Relaxed crystal structures

Lu8FeGe3O20 (P1), relaxed in r2SCAN:
{"group": "P1", "cell": {"a": 6.725, "b": 8.1, "c": 9.43, "alpha": 93.01, "beta": 110.35, "gamma": 114.4}, "sites": [["Lu", "1a", 0.81, 0.6045, 0.5324], ["Lu", "1a", 0.1831, 0.39, 0.457], ["Lu", "1a", 0.1629, 0.8837, 0.9522], ["Lu", "1a", 0.8363, 0.098, 0.0354], ["Lu", "1a", 0.4255, 0.4324, 0.1555], ["Lu", "1a", 0.5655, 0.5571, 0.8308], ["Lu", "1a", 0.3399, 0.0647, 0.3278], ["Lu", "1a", 0.657, 0.9301, 0.6634], ["Fe", "1a", 0.2819, 0.0572, 0.69], ["Ge", "1a", 0.721, 0.9358, 0.3037], ["Ge", "1a", 0.0193, 0.4279, 0.8012], ["Ge", "1a", 0.9714, 0.56, 0.1856], ["O", "1a", 0.219, 0.1333, 0.0901], ["O", "1a", 0.7828, 0.8528, 0.9008], ["O", "1a", 0.4825, 0.3624, 0.3913], ["O", "1a", 0.5118, 0.632, 0.5967], ["O", "1a", 0.4302, -0.0266, 0.8374], ["O", "1a", 0.5543, 0.9756, 0.1308], ["O", "1a", 0.0267, 0.4527, 0.6208], ["O", "1a", 0.9636, 0.54, 0.3667], ["O", "1a", 0.9882, 0.9091, 0.6875], ["O", "1a", 0.0068, 0.0849, 0.3097], ["O", "1a", 0.8976, 0.5816, 0.8149], ["O", "1a", 0.0928, 0.4052, 0.1734], ["O", "1a", 0.6749, 0.7114, 0.317], ["O", "1a", 0.3099, 0.2788, 0.6644], ["O", "1a", 0.1362, 0.7812, 0.1671], ["O", "1a", 0.8559, 0.2096, 0.8253], ["O", "1a", 0.6777, 0.4521, 0.0443], ["O", "1a", 0.3127, 0.5335, 0.9416], ["O", "1a", 0.6739, 0.0348, 0.4492], ["O", "1a", 0.3376, 0.9713, 0.5414]]}

Lu8Ge3VO20 (P1), relaxed in r2SCAN:
{"group": "P1", "cell": {"a": 6.723, "b": 8.1, "c": 9.47, "alpha": 92.69, "beta": 110.5, "gamma": 114.32}, "sites": [["Lu", "1a", 0.81, 0.6045, 0.5324], ["Lu", "1a", 0.1862, 0.3935, 0.4599], ["Lu", "1a", 0.1681, 0.8891, 0.9571], ["Lu", "1a", 0.8326, 0.1018, 0.0351], ["Lu", "1a", 0.4273, 0.4331, 0.1582], ["Lu", "1a", 0.5703, 0.5633, 0.8346], ["Lu", "1a", 0.3375, 0.0636, 0.3312], ["Lu", "1a", 0.6635, 0.9318, 0.6619], ["V", "1a", 0.2806, 0.0603, 0.6873], ["Ge", "1a", 0.7226, 0.937, 0.3065], ["Ge", "1a", 0.0231, 0.4325, 0.8041], ["Ge", "1a", 0.9723, 0.5614, 0.1871], ["O", "1a", 0.2203, 0.1347, 0.0943], ["O", "1a", 0.7827, 0.8592, 0.8992], ["O", "1a", 0.4815, 0.3621, 0.3941], ["O", "1a", 0.5147, 0.634, 0.5982], ["O", "1a", 0.443, 0.0062, 0.8535], ["O", "1a", 0.5558, 0.9728, 0.1329], ["O", "1a", 0.034, 0.4593, 0.6252], ["O", "1a", 0.959, 0.5357, 0.3657], ["O", "1a", 0.9882, 0.9062, 0.6811], ["O", "1a", 0.0098, 0.0876, 0.3163], ["O", "1a", 0.9024, 0.5866, 0.8192], ["O", "1a", 0.0934, 0.4069, 0.1734], ["O", "1a", 0.6746, 0.712, 0.3195], ["O", "1a", 0.3183, 0.286, 0.6706], ["O", "1a", 0.1362, 0.7834, 0.1695], ["O", "1a", 0.8591, 0.2113, 0.8231], ["O", "1a", 0.6795, 0.4566, 0.0466], ["O", "1a", 0.3157, 0.536, 0.9445], ["O", "1a", 0.6761, 0.0386, 0.4502], ["O", "1a", 0.3302, 0.9585, 0.5417]]}

Lu8PdGe3O20 (P1), relaxed in r2SCAN:
{"group": "P1", "cell": {"a": 6.598, "b": 8.342, "c": 9.391, "alpha": 92.75, "beta": 110.49, "gamma": 116.95}, "sites": [["Lu", "1a", 0.81, 0.6045, 0.5324], ["Lu", "1a", 0.1411, 0.3593, 0.4441], ["Lu", "1a", 0.1303, 0.8567, 0.9493], ["Lu", "1a", 0.7936, 0.0579, 0.0298], ["Lu", "1a", 0.4127, 0.3997, 0.1615], ["Lu", "1a", 0.5057, 0.5261, 0.8172], ["Lu", "1a", 0.2929, 0.0383, 0.3335], ["Lu", "1a", 0.6015, 0.8882, 0.6582], ["Pd", "1a", 0.3166, 0.0624, 0.7157], ["Ge", "1a", 0.6697, 0.9039, 0.3042], ["Ge", "1a", -0.0408, 0.4012, 0.79], ["Ge", "1a", 0.9337, 0.5197, 0.1686], ["O", "1a", 0.1889, 0.1019, 0.0953], ["O", "1a", 0.7511, 0.8233, 0.8939], ["O", "1a", 0.4565, 0.3369, 0.3965], ["O", "1a", 0.4828, 0.6092, 0.5826], ["O", "1a", 0.3911, -0.1089, 0.8276], ["O", "1a", 0.5145, 0.9431, 0.1273], ["O", "1a", 0.0124, 0.4425, 0.6223], ["O", "1a", 0.8806, 0.4848, 0.3377], ["O", "1a", 0.9777, 0.9063, 0.696], ["O", "1a", -0.0345, 0.0576, 0.3086], ["O", "1a", 0.8586, 0.5614, 0.8049], ["O", "1a", 0.0568, 0.3695, 0.1676], ["O", "1a", 0.6331, 0.6872, 0.314], ["O", "1a", 0.2709, 0.2621, 0.6462], ["O", "1a", 0.0993, 0.7495, 0.1665], ["O", "1a", 0.7363, 0.1815, 0.796], ["O", "1a", 0.6293, 0.4088, 0.0177], ["O", "1a", 0.2517, 0.473, 0.9389], ["O", "1a", 0.6234, 0.0023, 0.4495], ["O", "1a", 0.2315, 0.8857, 0.5329]]}

Lu8TiGe3O20 (P1), no spin, relaxed in r2SCAN:
{"group": "P1", "cell": {"a": 6.737, "b": 8.103, "c": 9.517, "alpha": 92.59, "beta": 110.46, "gamma": 114.18}, "sites": [["Lu", "1a", 0.81, 0.6045, 0.5324], ["Lu", "1a", 0.1937, 0.3992, 0.4668], ["Lu", "1a", 0.1772, 0.8945, 0.9649], ["Lu", "1a", 0.8356, 0.1068, 0.036], ["Lu", "1a", 0.4281, 0.4373, 0.1597], ["Lu", "1a", 0.5797, 0.5699, 0.8392], ["Lu", "1a", 0.3402, 0.0679, 0.3356], ["Lu", "1a", 0.6723, 0.9359, 0.6622], ["Ti", "1a", 0.2823, 0.0642, 0.6887], ["Ge", "1a", 0.7278, 0.9397, 0.3097], ["Ge", "1a", 0.0275, 0.4366, 0.8068], ["Ge", "1a", 0.9781, 0.5669, 0.1916], ["O", "1a", 0.2251, 0.1383, 0.0997], ["O", "1a", 0.7892, 0.8669, 0.8994], ["O", "1a", 0.4826, 0.3657, 0.3951], ["O", "1a", 0.5204, 0.6392, 0.6016], ["O", "1a", 0.4523, 0.0328, 0.8679], ["O", "1a", 0.5635, 0.9703, 0.134], ["O", "1a", 0.0312, 0.4604, 0.6266], ["O", "1a", 0.9692, 0.542, 0.3705], ["O", "1a", 0.9873, 0.9032, 0.6738], ["O", "1a", 0.017, 0.0923, 0.3258], ["O", "1a", 0.912, 0.5931, 0.8268], ["O", "1a", 0.0936, 0.4101, 0.1722], ["O", "1a", 0.6774, 0.7141, 0.322], ["O", "1a", 0.3328, 0.2993, 0.677], ["O", "1a", 0.1438, 0.7892, 0.175], ["O", "1a", 0.8645, 0.2142, 0.8239], ["O", "1a", 0.6865, 0.468, 0.0536], ["O", "1a", 0.3195, 0.5386, 0.9448], ["O", "1a", 0.6776, 0.0419, 0.4502], ["O", "1a", 0.3377, 0.9601, 0.5461]]}

Lu8AgGe3O20 (P1), relaxed in r2SCAN:
{"group": "P1", "cell": {"a": 6.621, "b": 8.125, "c": 9.299, "alpha": 95.58, "beta": 108.57, "gamma": 111.39}, "sites": [["Lu", "1a", 0.81, 0.6045, 0.5324], ["Lu", "1a", 0.2061, 0.4112, 0.457], ["Lu", "1a", 0.1696, 0.889, 0.951], ["Lu", "1a", 0.8464, 0.1201, 0.0464], ["Lu", "1a", 0.4272, 0.4317, 0.1508], ["Lu", "1a", 0.591, 0.5739, 0.8408], ["Lu", "1a", 0.3442, 0.0729, 0.3308], ["Lu", "1a", 0.6234, 0.9338, 0.6735], ["Ag", "1a", 0.2053, 0.0946, 0.6744], ["Ge", "1a", 0.7262, 0.9401, 0.3088], ["Ge", "1a", 0.0191, 0.4222, 0.7974], ["Ge", "1a", 0.9867, 0.5822, 0.1942], ["O", "1a", 0.2155, 0.1385, 0.0876], ["O", "1a", 0.7812, 0.8658, 0.9134], ["O", "1a", 0.4923, 0.3692, 0.381], ["O", "1a", 0.5148, 0.6458, 0.6041], ["O", "1a", 0.4483, -0.0202, 0.8448], ["O", "1a", 0.5591, 0.9925, 0.144], ["O", "1a", 0.0036, 0.4237, 0.6075], ["O", "1a", 0.9996, 0.5743, 0.3827], ["O", "1a", 0.9672, 0.8809, 0.6938], ["O", "1a", 0.0057, 0.0985, 0.3171], ["O", "1a", 0.9182, 0.5911, 0.8233], ["O", "1a", 0.1067, 0.4204, 0.1797], ["O", "1a", 0.6766, 0.7146, 0.3085], ["O", "1a", 0.403, 0.3267, 0.6563], ["O", "1a", 0.1384, 0.7928, 0.1675], ["O", "1a", 0.8759, 0.2113, 0.8284], ["O", "1a", 0.7007, 0.4635, 0.053], ["O", "1a", 0.3104, 0.5207, 0.9314], ["O", "1a", 0.6581, 0.0227, 0.4594], ["O", "1a", 0.3018, 0.9659, 0.5354]]}

Lu8FeGe3O20 (P1), relaxed in HSEsol:
{"group": "P1", "cell": {"a": 6.69, "b": 8.057, "c": 9.382, "alpha": 92.96, "beta": 110.37, "gamma": 114.35}, "sites": [["Lu", "1a", 0.81, 0.6045, 0.5324], ["Lu", "1a", 0.1843, 0.3907, 0.4574], ["Lu", "1a", 0.1631, 0.8839, 0.9522], ["Lu", "1a", 0.8378, 0.0985, 0.0357], ["Lu", "1a", 0.4248, 0.4329, 0.1554], ["Lu", "1a", 0.5677, 0.5577, 0.8311], ["Lu", "1a", 0.3386, 0.065, 0.3281], ["Lu", "1a", 0.6608, 0.9307, 0.6636], ["Fe", "1a", 0.284, 0.0589, 0.6906], ["Ge", "1a", 0.7197, 0.9348, 0.3027], ["Ge", "1a", 0.0199, 0.4275, 0.8007], ["Ge", "1a", 0.9724, 0.5614, 0.1864], ["O", "1a", 0.2191, 0.1333, 0.0913], ["O", "1a", 0.7845, 0.8539, 0.8998], ["O", "1a", 0.4812, 0.363, 0.3905], ["O", "1a", 0.514, 0.6321, 0.5976], ["O", "1a", 0.4318, -0.0221, 0.8381], ["O", "1a", 0.5541, 0.9725, 0.1288], ["O", "1a", 0.0243, 0.4507, 0.6198], ["O", "1a", 0.9673, 0.5427, 0.368], ["O", "1a", 0.9906, 0.909, 0.6867], ["O", "1a", 0.0057, 0.0851, 0.3103], ["O", "1a", 0.8999, 0.5819, 0.8157], ["O", "1a", 0.0919, 0.4057, 0.1731], ["O", "1a", 0.6756, 0.7112, 0.3168], ["O", "1a", 0.3109, 0.2794, 0.6649], ["O", "1a", 0.1367, 0.782, 0.1673], ["O", "1a", 0.858, 0.2098, 0.8257], ["O", "1a", 0.6792, 0.4546, 0.046], ["O", "1a", 0.3128, 0.5322, 0.9402], ["O", "1a", 0.6701, 0.0321, 0.447], ["O", "1a", 0.3428, 0.9755, 0.5449]]}

Lu8CuGe3O20 (P1), relaxed in r2SCAN:
{"group": "P1", "cell": {"a": 6.682, "b": 8.077, "c": 9.392, "alpha": 93.03, "beta": 109.87, "gamma": 113.9}, "sites": [["Lu", "1a", 0.81, 0.6045, 0.5324], ["Lu", "1a", 0.1863, 0.3925, 0.4585], ["Lu", "1a", 0.165, 0.889, 0.9508], ["Lu", "1a", 0.833, 0.1041, 0.0361], ["Lu", "1a", 0.4302, 0.4297, 0.1584], ["Lu", "1a", 0.5735, 0.5589, 0.8356], ["Lu", "1a", 0.3251, 0.0588, 0.3283], ["Lu", "1a", 0.637, 0.9282, 0.6669], ["Cu", "1a", 0.2554, 0.0527, 0.6768], ["Ge", "1a", 0.7135, 0.9353, 0.3063], ["Ge", "1a", 0.0244, 0.4285, 0.8036], ["Ge", "1a", 0.9723, 0.5599, 0.1856], ["O", "1a", 0.2141, 0.1323, 0.0927], ["O", "1a", 0.7787, 0.8554, 0.9035], ["O", "1a", 0.4812, 0.3593, 0.3938], ["O", "1a", 0.512, 0.6323, 0.6002], ["O", "1a", 0.4377, -0.0154, 0.8394], ["O", "1a", 0.551, 0.9761, 0.1322], ["O", "1a", 0.0291, 0.4508, 0.6216], ["O", "1a", 0.9537, 0.5323, 0.3638], ["O", "1a", 0.9731, 0.899, 0.6862], ["O", "1a", 0.0005, 0.0885, 0.3163], ["O", "1a", 0.9061, 0.586, 0.8186], ["O", "1a", 0.0989, 0.4073, 0.1757], ["O", "1a", 0.671, 0.7106, 0.3165], ["O", "1a", 0.3298, 0.2872, 0.67], ["O", "1a", 0.1301, 0.7809, 0.1652], ["O", "1a", 0.8596, 0.2098, 0.8246], ["O", "1a", 0.6809, 0.4463, 0.0445], ["O", "1a", 0.3157, 0.531, 0.9436], ["O", "1a", 0.6568, 0.0285, 0.4512], ["O", "1a", 0.2924, 0.9323, 0.5279]]}

Lu8CoGe3O20 (P1), relaxed in r2SCAN:
{"group": "P1", "cell": {"a": 6.711, "b": 8.071, "c": 9.455, "alpha": 92.69, "beta": 110.21, "gamma": 114.08}, "sites": [["Lu", "1a", 0.81, 0.6045, 0.5324], ["Lu", "1a", 0.1892, 0.3951, 0.4623], ["Lu", "1a", 0.1688, 0.8929, 0.9567], ["Lu", "1a", 0.8342, 0.1053, 0.0367], ["Lu", "1a", 0.4288, 0.4342, 0.1589], ["Lu", "1a", 0.5747, 0.5625, 0.8359], ["Lu", "1a", 0.3318, 0.0631, 0.3314], ["Lu", "1a", 0.6571, 0.9329, 0.6636], ["Co", "1a", 0.2718, 0.0565, 0.6849], ["Ge", "1a", 0.72, 0.9381, 0.3075], ["Ge", "1a", 0.0267, 0.4329, 0.8053], ["Ge", "1a", 0.974, 0.5634, 0.1881], ["O", "1a", 0.2187, 0.1357, 0.0958], ["O", "1a", 0.7819, 0.8605, 0.9001], ["O", "1a", 0.4818, 0.3624, 0.3946], ["O", "1a", 0.5157, 0.6353, 0.6003], ["O", "1a", 0.4486, 0.0187, 0.8569], ["O", "1a", 0.5549, 0.9733, 0.1329], ["O", "1a", 0.0326, 0.4568, 0.6247], ["O", "1a", 0.9616, 0.5376, 0.3671], ["O", "1a", 0.981, 0.9027, 0.6785], ["O", "1a", 0.0068, 0.0904, 0.3182], ["O", "1a", 0.9079, 0.5892, 0.8213], ["O", "1a", 0.0963, 0.4092, 0.1738], ["O", "1a", 0.6743, 0.7127, 0.3196], ["O", "1a", 0.3268, 0.2876, 0.6727], ["O", "1a", 0.1346, 0.7853, 0.1687], ["O", "1a", 0.8647, 0.2118, 0.8248], ["O", "1a", 0.6824, 0.4563, 0.0486], ["O", "1a", 0.3186, 0.5366, 0.9442], ["O", "1a", 0.6679, 0.0366, 0.4506], ["O", "1a", 0.314, 0.9475, 0.5377]]}

Lu8NiGe3O20 (P1), relaxed in r2SCAN:
{"group": "P1", "cell": {"a": 6.685, "b": 8.079, "c": 9.422, "alpha": 92.9, "beta": 110.21, "gamma": 113.96}, "sites": [["Lu", "1a", 0.81, 0.6045, 0.5324], ["Lu", "1a", 0.1852, 0.3922, 0.4571], ["Lu", "1a", 0.1629, 0.8901, 0.9493], ["Lu", "1a", 0.8286, 0.1037, 0.0335], ["Lu", "1a", 0.4283, 0.4307, 0.1577], ["Lu", "1a", 0.5689, 0.5606, 0.834], ["Lu", "1a", 0.3295, 0.06, 0.3255], ["Lu", "1a", 0.6529, 0.9292, 0.6629], ["Ni", "1a", 0.2687, 0.0537, 0.6753], ["Ge", "1a", 0.7172, 0.9365, 0.3059], ["Ge", "1a", 0.0237, 0.4302, 0.8036], ["Ge", "1a", 0.9705, 0.5603, 0.1847], ["O", "1a", 0.2139, 0.1332, 0.0915], ["O", "1a", 0.7759, 0.8566, 0.8996], ["O", "1a", 0.4805, 0.3594, 0.3934], ["O", "1a", 0.5121, 0.6314, 0.598], ["O", "1a", 0.4414, 0.0039, 0.8486], ["O", "1a", 0.5512, 0.9771, 0.1334], ["O", "1a", 0.0365, 0.457, 0.6242], ["O", "1a", 0.9529, 0.5324, 0.3629], ["O", "1a", 0.98, 0.8989, 0.6826], ["O", "1a", 0.0045, 0.0872, 0.3157], ["O", "1a", 0.9001, 0.5838, 0.8168], ["O", "1a", 0.0955, 0.4066, 0.1743], ["O", "1a", 0.6705, 0.7113, 0.3174], ["O", "1a", 0.3184, 0.283, 0.6714], ["O", "1a", 0.1292, 0.7811, 0.1643], ["O", "1a", 0.861, 0.2094, 0.822], ["O", "1a", 0.6781, 0.4491, 0.0435], ["O", "1a", 0.3154, 0.5358, 0.9451], ["O", "1a", 0.6669, 0.0355, 0.4509], ["O", "1a", 0.3033, 0.9358, 0.5294]]}

Lu8CrGe3O20 (P1), relaxed in r2SCAN:
{"group": "P1", "cell": {"a": 6.721, "b": 8.089, "c": 9.498, "alpha": 92.38, "beta": 110.55, "gamma": 114.36}, "sites": [["Lu", "1a", 0.81, 0.6045, 0.5324], ["Lu", "1a", 0.1883, 0.3955, 0.4631], ["Lu", "1a", 0.1685, 0.8941, 0.9596], ["Lu", "1a", 0.8288, 0.1048, 0.0333], ["Lu", "1a", 0.4269, 0.4337, 0.1597], ["Lu", "1a", 0.5729, 0.5641, 0.8366], ["Lu", "1a", 0.3285, 0.0634, 0.3343], ["Lu", "1a", 0.6646, 0.9331, 0.6611], ["Cr", "1a", 0.276, 0.0612, 0.6863], ["Ge", "1a", 0.7171, 0.9362, 0.3061], ["Ge", "1a", 0.0247, 0.4344, 0.8059], ["Ge", "1a", 0.9735, 0.5633, 0.189], ["O", "1a", 0.217, 0.1353, 0.0985], ["O", "1a", 0.7792, 0.862, 0.8976], ["O", "1a", 0.4802, 0.3625, 0.3956], ["O", "1a", 0.5172, 0.6354, 0.6], ["O", "1a", 0.4417, 0.0285, 0.8622], ["O", "1a", 0.5545, 0.9668, 0.1291], ["O", "1a", 0.0342, 0.4601, 0.6269], ["O", "1a", 0.9612, 0.537, 0.3675], ["O", "1a", 0.9876, 0.9041, 0.6775], ["O", "1a", 0.0073, 0.0907, 0.323], ["O", "1a", 0.907, 0.5899, 0.8237], ["O", "1a", 0.0926, 0.4082, 0.173], ["O", "1a", 0.6734, 0.7119, 0.3205], ["O", "1a", 0.3264, 0.2889, 0.6741], ["O", "1a", 0.1364, 0.7865, 0.1721], ["O", "1a", 0.86, 0.2112, 0.8221], ["O", "1a", 0.681, 0.4597, 0.05], ["O", "1a", 0.3169, 0.5351, 0.945], ["O", "1a", 0.6642, 0.0352, 0.4469], ["O", "1a", 0.325, 0.9547, 0.5465]]}

Lu8MnGe3O20 (P1), relaxed in r2SCAN:
{"group": "P1", "cell": {"a": 6.669, "b": 8.122, "c": 9.412, "alpha": 93.44, "beta": 109.92, "gamma": 113.97}, "sites": [["Lu", "1a", 0.81, 0.6045, 0.5324], ["Lu", "1a", 0.1868, 0.3936, 0.4581], ["Lu", "1a", 0.1644, 0.8839, 0.9553], ["Lu", "1a", 0.8307, 0.1001, 0.0361], ["Lu", "1a", 0.4251, 0.43, 0.1565], ["Lu", "1a", 0.5676, 0.5608, 0.8327], ["Lu", "1a", 0.3321, 0.0634, 0.3298], ["Lu", "1a", 0.6451, 0.9294, 0.6655], ["Mn", "1a", 0.2726, 0.0618, 0.6912], ["Ge", "1a", 0.7168, 0.9344, 0.3068], ["Ge", "1a", 0.0184, 0.4277, 0.8022], ["Ge", "1a", 0.9708, 0.5607, 0.1863], ["O", "1a", 0.216, 0.1324, 0.0925], ["O", "1a", 0.7812, 0.8562, 0.9007], ["O", "1a", 0.4819, 0.3616, 0.392], ["O", "1a", 0.5136, 0.6361, 0.5974], ["O", "1a", 0.4311, -0.0167, 0.8426], ["O", "1a", 0.5514, 0.975, 0.1347], ["O", "1a", 0.0255, 0.4503, 0.6211], ["O", "1a", 0.9611, 0.5391, 0.3669], ["O", "1a", 0.9906, 0.9049, 0.6861], ["O", "1a", 0.0026, 0.0877, 0.3143], ["O", "1a", 0.8998, 0.5841, 0.8171], ["O", "1a", 0.0925, 0.4054, 0.1738], ["O", "1a", 0.6726, 0.7106, 0.3166], ["O", "1a", 0.3256, 0.2885, 0.6654], ["O", "1a", 0.1323, 0.7816, 0.1689], ["O", "1a", 0.856, 0.2098, 0.8248], ["O", "1a", 0.6781, 0.4516, 0.044], ["O", "1a", 0.3113, 0.5324, 0.9431], ["O", "1a", 0.6616, 0.028, 0.4524], ["O", "1a", 0.3134, 0.9618, 0.5416]]}

Lu8CoGe3O20 (P1), relaxed in HSEsol:
{"group": "P1", "cell": {"a": 6.678, "b": 8.028, "c": 9.415, "alpha": 92.56, "beta": 110.26, "gamma": 114.13}, "sites": [["Lu", "1a", 0.81, 0.6045, 0.5324], ["Lu", "1a", 0.1896, 0.3955, 0.4626], ["Lu", "1a", 0.1685, 0.8934, 0.9576], ["Lu", "1a", 0.8348, 0.1054, 0.0366], ["Lu", "1a", 0.4276, 0.4348, 0.159], ["Lu", "1a", 0.5759, 0.5625, 0.8362], ["Lu", "1a", 0.3299, 0.0634, 0.3323], ["Lu", "1a", 0.6605, 0.9333, 0.6633], ["Co", "1a", 0.2736, 0.0578, 0.6862], ["Ge", "1a", 0.7182, 0.9372, 0.3065], ["Ge", "1a", 0.0267, 0.4326, 0.8051], ["Ge", "1a", 0.9746, 0.5646, 0.189], ["O", "1a", 0.2179, 0.1357, 0.0974], ["O", "1a", 0.7826, 0.8612, 0.8989], ["O", "1a", 0.4801, 0.363, 0.3941], ["O", "1a", 0.518, 0.635, 0.6012], ["O", "1a", 0.4489, 0.025, 0.859], ["O", "1a", 0.5543, 0.9697, 0.1307], ["O", "1a", 0.0307, 0.4557, 0.6243], ["O", "1a", 0.965, 0.54, 0.3684], ["O", "1a", 0.9838, 0.9033, 0.6781], ["O", "1a", 0.0053, 0.0907, 0.3189], ["O", "1a", 0.9099, 0.5895, 0.8226], ["O", "1a", 0.0945, 0.4095, 0.1733], ["O", "1a", 0.6748, 0.7126, 0.3199], ["O", "1a", 0.3257, 0.2871, 0.6729], ["O", "1a", 0.1354, 0.7864, 0.1695], ["O", "1a", 0.8651, 0.2115, 0.8248], ["O", "1a", 0.6833, 0.4595, 0.0507], ["O", "1a", 0.3182, 0.5348, 0.943], ["O", "1a", 0.664, 0.0342, 0.4482], ["O", "1a", 0.3185, 0.9512, 0.5415]]}
